Relaxed structures: I41/amd Sn(110) on I4/mcm Cr5B3(101)

9 cells of Sn(110) on 4 of Cr5B3(101), with [001] along [1-3-1]; the film is strained by +3.5% and −1.0% in the plane and −0.6% along its normal. The learned potential PET-MAD placed the film on the substrate, for up to three pairs of terminations. DFT then relaxed up to 6 Å on each side of the interface, with the rest of the substrate held and the rest of the film rigid, and the same atoms of each slab alone.

The interface (B60Cr100Sn54), relaxed in r2SCAN+rVV10:
214
Lattice="8.1065 5.6114 0 -5.4044 11.2228 0 0 0 36" pbc="T T F"
B 2.807 2.636 6.579
B 0.105 8.248 6.579
B 5.51 8.248 6.579
B 2.807 13.859 6.579
Cr 1.097 3.908 6.742
Cr -1.605 9.519 6.742
Cr 3.799 9.519 6.742
Cr 1.097 15.13 6.742
B 2.083 5.729 6.921
B 7.487 5.729 6.921
B -0.619 11.34 6.921
B 4.785 11.34 6.921
Cr -1.805 4.357 7.426
Cr 3.599 4.357 7.426
Cr 0.059 6.052 7.391
Cr 5.464 6.052 7.391
Cr -4.507 9.968 7.426
Cr 0.897 9.968 7.426
Cr -2.643 11.664 7.391
Cr 2.762 11.664 7.391
Cr -0.966 2.131 7.682
Cr -3.668 7.743 7.682
Cr 1.736 7.743 7.682
Cr -0.966 13.354 7.682
B 0.666 0.782 7.85
B -2.036 6.394 7.85
B 3.368 6.394 7.85
B 0.666 12.005 7.85
Cr 1.755 2.588 8.366
Cr -0.947 8.199 8.366
Cr 4.458 8.199 8.366
Cr 1.755 13.811 8.366
B -0.014 3.92 8.636
B 5.391 3.92 8.636
B -2.716 9.532 8.636
B 2.688 9.532 8.636
Cr 1.781 5.237 8.994
Cr 7.186 5.237 8.994
Cr -0.921 10.849 8.994
Cr 4.484 10.849 8.994
B 0.621 7.01 9.28
B 6.026 7.01 9.28
B -2.081 12.621 9.28
B 3.323 12.621 9.28
Cr -0.948 5.637 9.677
Cr 4.457 5.637 9.677
Cr -3.65 11.249 9.677
Cr 1.754 11.249 9.677
Cr 0.003 1.706 9.827
Cr -2.699 7.317 9.827
Cr 2.705 7.317 9.827
Cr 0.003 12.928 9.827
Cr 3.623 3.433 9.958
Cr 0.921 9.044 9.958
Cr 6.325 9.044 9.958
Cr 3.623 14.656 9.958
B 2.062 2.021 10.397
B -0.641 7.632 10.397
B 4.764 7.632 10.397
B 2.062 13.243 10.397
Cr 0.922 3.844 10.691
Cr -1.78 9.456 10.691
Cr 3.624 9.456 10.691
Cr 0.922 15.067 10.691
B 2.707 5.176 11.01
B 0.005 10.787 11.01
B 5.409 10.787 11.01
B 2.707 16.398 11.01
Cr 0.924 6.507 11.336
Cr 6.328 6.507 11.336
Cr -1.778 12.119 11.336
Cr 3.626 12.119 11.336
B -0.638 2.702 11.634
B -3.34 8.313 11.634
B 2.064 8.313 11.634
B -0.638 13.925 11.634
Cr 0.926 1.302 12.074
Cr -1.776 6.913 12.074
Cr 3.629 6.913 12.074
Cr 0.926 12.524 12.074
Cr 2.702 3.009 12.193
Cr 0 8.62 12.193
Cr 5.404 8.62 12.193
Cr 2.702 14.232 12.193
Cr -0.926 4.716 12.312
Cr 4.478 4.716 12.312
Cr -3.629 10.328 12.312
Cr 1.776 10.328 12.312
B 0.636 3.319 12.757
B -2.063 8.925 12.755
B 3.339 8.924 12.755
B 0.636 14.544 12.755
Cr 1.776 5.111 13.07
Cr 7.178 5.12 13.071
Cr -0.93 10.728 13.067
Cr 4.482 10.721 13.066
B -0.006 6.46 13.379
B 5.408 6.463 13.388
B -2.701 12.075 13.382
B 2.699 12.075 13.365
Cr -0.921 2.189 13.692
Cr -3.625 7.799 13.694
Cr 1.766 7.792 13.69
Cr -0.923 13.418 13.692
B 3.349 3.992 14.029
B 0.635 9.605 14.011
B 6.047 9.605 14.019
B 3.342 15.216 14.013
Cr 1.786 2.606 14.435
Cr -0.924 8.205 14.445
Cr 4.484 8.211 14.445
Cr 1.784 13.828 14.426
Cr 0.001 4.312 14.588
Cr 5.412 4.298 14.596
Cr -2.699 9.919 14.571
Cr 2.7 9.911 14.572
Cr -1.772 5.997 14.715
Cr 3.639 5.998 14.704
Cr -4.463 11.605 14.678
Cr 0.928 11.605 14.68
B 2.089 4.628 15.128
B -0.618 10.241 15.136
B 4.79 10.222 15.13
B 2.082 15.855 15.142
Cr 0.885 6.401 15.411
Cr 6.326 6.411 15.436
Cr -1.786 12.011 15.419
Cr 3.614 11.984 15.373
B 0.01 2.134 15.714
B -2.691 7.745 15.743
B 2.708 7.746 15.711
B -0.018 13.373 15.726
Cr 3.623 3.464 16.124
Cr 0.92 9.073 16.063
Cr 6.34 9.069 16.075
Cr 3.626 14.685 16.072
B 4.752 5.309 16.459
B 2.02 10.848 16.498
B -3.357 10.9 16.463
B -0.689 5.249 16.562
Cr 0.941 3.904 16.694
Cr -1.769 9.524 16.721
Cr 3.643 9.506 16.721
Cr 0.929 15.121 16.745
Cr 1.879 1.716 16.849
Cr 1.849 12.955 16.776
Cr 2.679 5.694 16.935
Cr 5.352 11.329 16.946
Cr 0.015 0.03 16.977
Cr -0.891 7.309 17.014
Cr 4.541 7.347 16.98
Cr -0.007 11.345 16.963
B 0.635 5.817 17.496
B 6.039 5.912 17.503
B -2.07 11.496 17.525
B 3.289 11.451 17.462
Cr 1.746 7.59 17.619
Cr 4.34 13.22 17.636
Cr -0.767 1.951 17.713
Cr -0.911 13.227 17.756
Sn 0.031 9.419 18.722
Sn 5.807 9.437 18.71
Sn 4.245 4.535 18.799
Sn -3.594 9.917 18.808
Sn 1.393 2.745 19.219
Sn 1.701 12.448 19.282
Sn 3.22 8.489 19.481
Sn 7.212 5.506 19.556
Sn -2.5 6.601 19.722
Sn 0.393 6.535 19.759
Sn -0.985 13.16 20.665
Sn 6.741 8.069 21.213
Sn 3.994 6.293 21.321
Sn 3.121 10.794 21.319
Sn -3.265 11.42 21.329
Sn 1.751 14.491 21.497
Sn 1.292 4.447 21.583
Sn 0.436 9.052 21.603
Sn 3.181 3.035 23.311
Sn 4.724 9.24 23.334
Sn -1.802 9.812 23.303
Sn 0.909 11.666 23.296
Sn 3.91 13.608 23.306
Sn 0.23 1.124 23.391
Sn 5.676 4.945 23.372
Sn -0.889 5.413 23.365
Sn 2.099 7.369 23.405
Sn -0.174 3.333 25.35
Sn 2.528 5.203 25.35
Sn 5.23 7.074 25.35
Sn -1.075 7.697 25.35
Sn 1.627 9.568 25.35
Sn -4.678 10.191 25.35
Sn 4.33 11.438 25.35
Sn -1.976 12.062 25.35
Sn 0.727 13.932 25.35
Sn 1.615 2.071 27.474
Sn 4.317 3.941 27.474
Sn -1.988 4.565 27.474
Sn 7.019 5.812 27.474
Sn 0.714 6.435 27.474
Sn 3.416 8.306 27.474
Sn -2.889 8.929 27.474
Sn -0.187 10.8 27.474
Sn 2.516 12.67 27.474
Sn 1.182 4.254 29.449
Sn 3.885 6.124 29.449
Sn -2.421 6.748 29.449
Sn 6.587 7.995 29.449
Sn 0.282 8.618 29.449
Sn 2.984 10.489 29.449
Sn -3.321 11.112 29.449
Sn -0.619 12.983 29.449
Sn 2.083 14.853 29.449

The strained slab of I41/amd Sn(110) alone (Sn54), relaxed in r2SCAN+rVV10:
54
Lattice="8.1065 5.6114 0 -5.4044 11.2228 0 0 0 24" pbc="T T F"
Sn 0.991 1.996 6.931
Sn 3.694 3.86 6.932
Sn 6.396 5.728 6.923
Sn 0.101 6.356 6.932
Sn 2.797 8.226 6.93
Sn -3.513 8.853 6.923
Sn 5.51 10.104 6.927
Sn -0.802 10.719 6.926
Sn 1.889 12.587 6.921
Sn 1.221 4.389 8.828
Sn 3.918 6.26 8.826
Sn -2.375 6.889 8.819
Sn 6.624 8.128 8.821
Sn 0.323 8.753 8.823
Sn 3.03 10.623 8.82
Sn -3.285 11.245 8.82
Sn -0.585 13.113 8.828
Sn 2.11 14.984 8.818
Sn -0.052 0.981 10.975
Sn 2.65 2.852 10.981
Sn 5.354 4.723 10.977
Sn -0.957 5.344 10.978
Sn 1.748 7.216 10.979
Sn 4.451 9.083 10.977
Sn -1.848 9.713 10.976
Sn 0.858 11.583 10.977
Sn 3.559 13.455 10.973
Sn 0.028 3.289 12.981
Sn 2.73 5.16 12.981
Sn 5.432 7.03 12.981
Sn -0.873 7.654 12.981
Sn 1.829 9.524 12.981
Sn -4.476 10.148 12.981
Sn 4.531 11.395 12.981
Sn -1.774 12.018 12.981
Sn 0.929 13.889 12.981
Sn 1.817 2.027 15.104
Sn 4.519 3.898 15.104
Sn -1.786 4.521 15.104
Sn 7.221 5.768 15.104
Sn 0.916 6.392 15.104
Sn 3.618 8.262 15.104
Sn -2.687 8.886 15.104
Sn 0.015 10.756 15.104
Sn 2.717 12.627 15.104
Sn 1.384 4.21 17.079
Sn 4.087 6.081 17.079
Sn -2.219 6.705 17.079
Sn 6.789 7.952 17.079
Sn 0.484 8.575 17.079
Sn 3.186 10.445 17.079
Sn -3.119 11.069 17.079
Sn -0.417 12.939 17.079
Sn 2.285 14.81 17.079

The interface (B60Cr100Sn54), relaxed in r2SCAN+rVV10:
214
Lattice="8.1065 5.6114 0 -5.4044 11.2228 0 0 0 38.4" pbc="T T F"
Cr 1 1.423 7.69
Cr -1.702 7.034 7.69
Cr 3.702 7.034 7.69
Cr 1 12.646 7.69
B 2.708 2.552 8.028
B 0.006 8.163 8.028
B 5.41 8.163 8.028
B 2.708 13.774 8.028
Cr 1.054 3.882 8.284
Cr -1.648 9.494 8.284
Cr 3.757 9.494 8.284
Cr 1.054 15.105 8.284
B 2.098 5.748 8.408
B 7.502 5.748 8.408
B -0.604 11.359 8.408
B 4.8 11.359 8.408
Cr -1.808 4.319 8.904
Cr 3.596 4.319 8.904
Cr 0.003 6.105 8.872
Cr 5.408 6.105 8.872
Cr -4.51 9.931 8.904
Cr 0.894 9.931 8.904
Cr -2.699 11.716 8.872
Cr 2.706 11.716 8.872
Cr -0.9 2.149 9.14
Cr -3.603 7.761 9.14
Cr 1.802 7.761 9.14
Cr -0.9 13.372 9.14
B 0.652 0.722 9.57
B -2.05 6.333 9.57
B 3.354 6.333 9.57
B 0.652 11.944 9.57
Cr 1.739 2.607 9.948
Cr -0.963 8.218 9.948
Cr 4.441 8.218 9.948
Cr 1.739 13.83 9.948
B -0.024 3.925 10.179
B 5.381 3.925 10.179
B -2.726 9.537 10.179
B 2.679 9.537 10.179
Cr 1.784 5.234 10.514
Cr 7.188 5.234 10.514
Cr -0.919 10.845 10.514
Cr 4.486 10.846 10.514
B 0.628 7.018 10.798
B 6.032 7.018 10.798
B -2.075 12.629 10.798
B 3.33 12.629 10.798
Cr -0.923 5.625 11.231
Cr 4.481 5.625 11.231
Cr -3.625 11.237 11.231
Cr 1.779 11.237 11.231
Cr -0.008 1.718 11.382
Cr -2.711 7.329 11.382
Cr 2.694 7.329 11.382
Cr -0.008 12.941 11.382
Cr 3.623 3.427 11.496
Cr 0.921 9.038 11.496
Cr 6.326 9.038 11.496
Cr 3.623 14.65 11.496
B 2.063 2.018 11.944
B -0.639 7.629 11.944
B 4.766 7.629 11.944
B 2.064 13.241 11.944
Cr 0.922 3.845 12.241
Cr -1.78 9.456 12.241
Cr 3.625 9.456 12.241
Cr 0.922 15.068 12.241
B 2.708 5.173 12.547
B 0.006 10.785 12.547
B 5.41 10.785 12.547
B 2.708 16.396 12.547
Cr 0.926 6.504 12.872
Cr 6.331 6.504 12.872
Cr -1.776 12.115 12.872
Cr 3.629 12.115 12.872
B -0.638 2.702 13.176
B -3.34 8.313 13.176
B 2.064 8.313 13.176
B -0.638 13.925 13.176
Cr 0.926 1.302 13.616
Cr -1.776 6.913 13.616
Cr 3.629 6.913 13.616
Cr 0.926 12.524 13.616
Cr 2.702 3.009 13.735
Cr 0 8.62 13.735
Cr 5.404 8.62 13.735
Cr 2.702 14.232 13.735
Cr -0.925 4.717 13.848
Cr 4.48 4.719 13.86
Cr -3.629 10.33 13.87
Cr 1.777 10.333 13.855
B 0.637 3.317 14.301
B -2.071 8.931 14.298
B 3.336 8.932 14.293
B 0.636 14.542 14.306
Cr 1.778 5.117 14.601
Cr 7.195 5.112 14.62
Cr -0.929 10.729 14.611
Cr 4.477 10.733 14.602
B -0.001 6.463 14.918
B 5.413 6.462 14.926
B -2.701 12.077 14.93
B 2.702 12.079 14.923
Cr -0.924 2.195 15.239
Cr -3.632 7.803 15.239
Cr 1.774 7.801 15.226
Cr -0.933 13.421 15.24
B 0.639 9.612 15.538
B 6.038 9.613 15.543
B 3.334 4.005 15.559
B 3.348 15.212 15.58
Cr 1.775 2.591 15.991
Cr -0.923 8.203 15.961
Cr 4.481 8.209 15.958
Cr 1.776 13.816 15.992
Cr -0.012 4.327 16.11
Cr 5.396 4.316 16.137
Cr -2.692 9.907 16.145
Cr 2.703 9.932 16.114
Cr -1.762 6.004 16.217
Cr 3.646 6.022 16.236
Cr 0.935 11.618 16.232
Cr -4.459 11.621 16.263
B 2.089 4.642 16.683
B -0.591 10.239 16.679
B 4.791 10.246 16.679
B 2.112 15.835 16.703
Cr 0.921 6.416 16.973
Cr 6.352 6.407 16.977
Cr -1.776 12.02 16.991
Cr 3.621 12.017 16.989
B -0.038 13.389 17.244
B -0.018 2.145 17.28
B -2.704 7.779 17.25
B 2.707 7.791 17.258
Cr 0.952 9.089 17.53
Cr 3.602 3.52 17.588
Cr 6.304 9.108 17.559
Cr 3.641 14.692 17.631
B -3.349 10.849 18.046
B -0.723 5.232 18.101
B 4.721 5.269 18.086
B 2.013 10.848 18.075
Cr 0.893 3.912 18.206
Cr 0.931 15.151 18.243
Cr 3.636 9.53 18.263
Cr -1.699 9.552 18.258
Cr -0.906 7.28 18.368
Cr 4.556 7.367 18.372
Cr 1.696 12.869 18.416
Cr 0.005 0.103 18.535
Cr 1.767 1.686 18.498
Cr -2.758 5.775 18.478
Cr 2.655 5.863 18.452
Cr -0.02 11.287 18.547
B 0.556 5.892 18.999
B 6.044 5.891 19.03
B -2.061 11.508 19.036
B 3.243 11.624 19.006
Sn -0.97 2.353 19.89
Sn -0.772 13.63 19.851
Sn 0.592 8.846 20.084
Sn -2.71 7.908 20.239
Sn 2.608 14.717 20.283
Sn 1.729 4.448 20.619
Sn 4.098 6.375 20.741
Sn 4.143 10.339 20.783
Sn -3.704 11.566 20.827
Sn 0.193 11.336 21.609
Sn 0.91 6.858 22.317
Sn 2.736 12.606 22.427
Sn 4.749 4.099 22.488
Sn -1.524 5.052 22.455
Sn 7.225 6.108 22.547
Sn -2.206 9.697 22.576
Sn 2.043 2.495 22.821
Sn 3.549 8.342 22.863
Sn 2.797 5.493 24.525
Sn 1.784 9.956 24.55
Sn 4.805 11.842 24.547
Sn 1.279 14.313 24.547
Sn 0.039 3.668 24.562
Sn 5.648 7.458 24.634
Sn -0.669 8.08 24.575
Sn -4.306 10.546 24.561
Sn -1.306 12.476 24.57
Sn 0.729 1.537 26.584
Sn 3.431 3.408 26.584
Sn 6.133 5.278 26.584
Sn -0.172 5.902 26.584
Sn 2.531 7.772 26.584
Sn -3.775 8.396 26.584
Sn 5.233 9.643 26.584
Sn -1.072 10.266 26.584
Sn 1.63 12.137 26.584
Sn -1.085 2.769 28.708
Sn 1.617 4.64 28.708
Sn 4.319 6.51 28.708
Sn -1.986 7.134 28.708
Sn 0.717 9.004 28.708
Sn 3.419 10.874 28.708
Sn -2.886 11.498 28.708
Sn -0.184 13.368 28.708
Sn 2.518 15.239 28.708
Sn 2.086 2.458 30.682
Sn 4.788 4.329 30.682
Sn -1.517 4.952 30.682
Sn 7.49 6.199 30.682
Sn 1.185 6.823 30.682
Sn 3.887 8.693 30.682
Sn -2.418 9.317 30.682
Sn 0.284 11.187 30.682
Sn 2.986 13.058 30.682

The interface (B60Cr100Sn54), relaxed in r2SCAN+rVV10:
214
Lattice="8.1065 5.6114 0 -5.4044 11.2228 0 0 0 36" pbc="T T F"
Cr 1.744 2.648 6.566
Cr -0.958 8.259 6.566
Cr 4.446 8.259 6.566
Cr 1.744 13.871 6.566
B 0.645 4.439 6.657
B 6.05 4.439 6.657
B -2.057 10.05 6.657
B 3.348 10.05 6.657
Cr -0.822 2.998 7.269
Cr 2.654 4.586 7.264
Cr -3.524 8.609 7.269
Cr 1.88 8.609 7.269
Cr -0.048 10.197 7.264
Cr 5.356 10.197 7.264
Cr -0.822 14.221 7.269
Cr 2.654 15.809 7.264
Cr 0.954 6.455 7.448
Cr 6.358 6.455 7.448
Cr -1.748 12.067 7.448
Cr 3.656 12.067 7.448
B -0.676 5.104 7.54
B 4.728 5.104 7.54
B -3.378 10.715 7.54
B 2.026 10.715 7.54
Cr 0.922 1.318 8.077
Cr -1.78 6.929 8.077
Cr 3.624 6.929 8.077
Cr 0.922 12.541 8.077
B 2.731 2.587 8.447
B 0.028 8.198 8.447
B 5.433 8.198 8.447
B 2.731 13.81 8.447
Cr 0.922 3.935 8.755
Cr -1.78 9.546 8.755
Cr 3.624 9.546 8.755
Cr 0.922 15.158 8.755
B 2.088 5.728 9.024
B 7.492 5.728 9.024
B -0.614 11.34 9.024
B 4.79 11.34 9.024
Cr -1.744 4.347 9.434
Cr 3.66 4.347 9.434
Cr -4.446 9.958 9.434
Cr 0.958 9.958 9.434
Cr 0.004 6.028 9.547
Cr 5.409 6.028 9.547
Cr -2.698 11.639 9.547
Cr 2.707 11.639 9.547
Cr -0.913 2.138 9.722
Cr -3.616 7.749 9.722
Cr 1.789 7.749 9.722
Cr -0.913 13.361 9.722
B 0.648 0.727 10.131
B -2.054 6.338 10.131
B 3.35 6.338 10.131
B 0.648 11.95 10.131
Cr 1.778 2.539 10.447
Cr -0.924 8.15 10.447
Cr 4.481 8.15 10.447
Cr 1.778 13.762 10.447
B 0.001 3.88 10.767
B 5.405 3.88 10.767
B -2.701 9.491 10.767
B 2.703 9.491 10.767
Cr 1.781 5.211 11.083
Cr 7.186 5.211 11.083
Cr -0.921 10.822 11.083
Cr 4.484 10.822 11.083
B 0.638 7.012 11.384
B 6.042 7.012 11.384
B -2.064 12.623 11.384
B 3.34 12.623 11.384
Cr -0.926 5.612 11.824
Cr 4.478 5.612 11.824
Cr -3.629 11.223 11.824
Cr 1.776 11.223 11.824
Cr 0 1.708 11.943
Cr -2.702 7.319 11.943
Cr 2.702 7.319 11.943
Cr 0 12.931 11.943
Cr 3.629 3.415 12.062
Cr 0.926 9.027 12.062
Cr 6.331 9.027 12.062
Cr 3.629 14.638 12.062
B 2.064 2.015 12.502
B -0.638 7.626 12.502
B 4.766 7.626 12.502
B 2.064 13.238 12.502
Cr 0.926 3.825 12.814
Cr -1.772 9.44 12.806
Cr 3.63 9.442 12.818
Cr 0.93 15.055 12.812
B 2.708 5.167 13.133
B 0.012 10.78 13.132
B 5.413 10.777 13.142
B 2.709 16.39 13.138
Cr 0.92 6.5 13.45
Cr -1.778 12.113 13.444
Cr 3.629 12.118 13.443
Cr 6.329 6.504 13.451
B -0.634 2.704 13.746
B -3.332 8.315 13.736
B 2.069 8.313 13.746
B -0.634 13.926 13.742
Cr 0.927 1.297 14.198
Cr -1.769 6.91 14.203
Cr 3.626 6.919 14.191
Cr 0.929 12.53 14.191
Cr 2.707 3.008 14.316
Cr 0 8.63 14.304
Cr 5.402 8.628 14.313
Cr 2.707 14.252 14.3
Cr -0.92 4.712 14.465
Cr 4.473 4.709 14.464
Cr -3.636 10.315 14.462
Cr 1.781 10.319 14.457
B 0.634 3.323 14.88
B -2.07 8.937 14.861
B 3.33 8.946 14.881
B 0.625 14.569 14.859
Cr 1.782 5.096 15.184
Cr 7.185 5.117 15.196
Cr -0.904 10.707 15.177
Cr 4.48 10.721 15.203
B 5.403 6.451 15.526
B -2.714 12.046 15.516
B 2.697 12.059 15.512
B 0.017 6.433 15.557
Cr -0.932 2.205 15.783
Cr -3.646 7.81 15.767
Cr 1.763 7.809 15.775
Cr -0.918 13.407 15.787
B 3.392 3.957 16.228
B 0.68 9.598 16.197
B 6.069 9.616 16.182
B 3.371 15.197 16.25
Cr 1.761 13.851 16.445
Cr 1.775 2.6 16.48
Cr -0.922 8.226 16.498
Cr 4.475 8.235 16.506
Cr 5.434 4.292 16.75
Cr 3.528 6.033 16.657
Cr -2.657 9.889 16.729
Cr 0.854 11.628 16.702
Cr 0.023 4.326 16.757
Cr -1.802 6.011 16.797
Cr 2.716 9.898 16.784
Cr -4.531 11.602 16.806
B 2.161 4.54 17.251
B -0.592 10.184 17.263
B 4.776 10.21 17.271
B 2.08 15.786 17.282
Cr -1.645 11.975 17.425
Cr 6.402 6.35 17.495
Cr 3.67 11.995 17.495
B 0.031 2.154 17.629
Cr 1.077 6.285 17.554
B -2.74 7.84 17.57
B 2.656 7.781 17.617
B 0.008 13.387 17.661
Sn 6.257 8.811 18.67
Sn 0.49 8.554 18.887
Sn 2.063 13.671 19.042
Sn 1.411 3.52 19.222
Sn 4.207 6.278 19.172
Sn -3.221 10.708 19.191
Sn -2.582 6.626 19.522
Sn 2.829 10.425 19.506
Sn 7.286 5.343 19.842
Sn -1.042 13.084 19.788
Sn 0.836 6.134 20.936
Sn -0.007 10.654 21.232
Sn -1.813 4.41 21.353
Sn 3.57 8.189 21.353
Sn -2.616 8.892 21.419
Sn 1.222 1.31 21.463
Sn 4.707 4.298 21.456
Sn 2.663 12.637 21.72
Sn 2.426 4.923 23.26
Sn 5.374 6.845 23.343
Sn -0.838 7.404 23.296
Sn 3.33 15.476 23.294
Sn -0.153 3.05 23.396
Sn 1.657 9.305 23.36
Sn 4.507 11.148 23.436
Sn -1.964 11.781 23.378
Sn 0.51 13.647 23.399
Sn 0.374 0.889 25.367
Sn 3.076 2.76 25.367
Sn 5.778 4.63 25.367
Sn -0.527 5.254 25.367
Sn 2.176 7.124 25.367
Sn 4.878 8.995 25.367
Sn -1.427 9.618 25.367
Sn 1.275 11.489 25.367
Sn 3.977 13.359 25.367
Sn 1.262 3.991 27.491
Sn 3.964 5.862 27.491
Sn -2.341 6.485 27.491
Sn 6.667 7.732 27.491
Sn 0.362 8.356 27.491
Sn 3.064 10.226 27.491
Sn -3.241 10.85 27.491
Sn -0.539 12.72 27.491
Sn 2.163 14.591 27.491
Sn 1.731 1.81 29.465
Sn 4.433 3.681 29.465
Sn -1.872 4.304 29.465
Sn 7.135 5.551 29.465
Sn 0.83 6.175 29.465
Sn 3.532 8.045 29.465
Sn -2.773 8.669 29.465
Sn -0.071 10.539 29.465
Sn 2.632 12.41 29.465
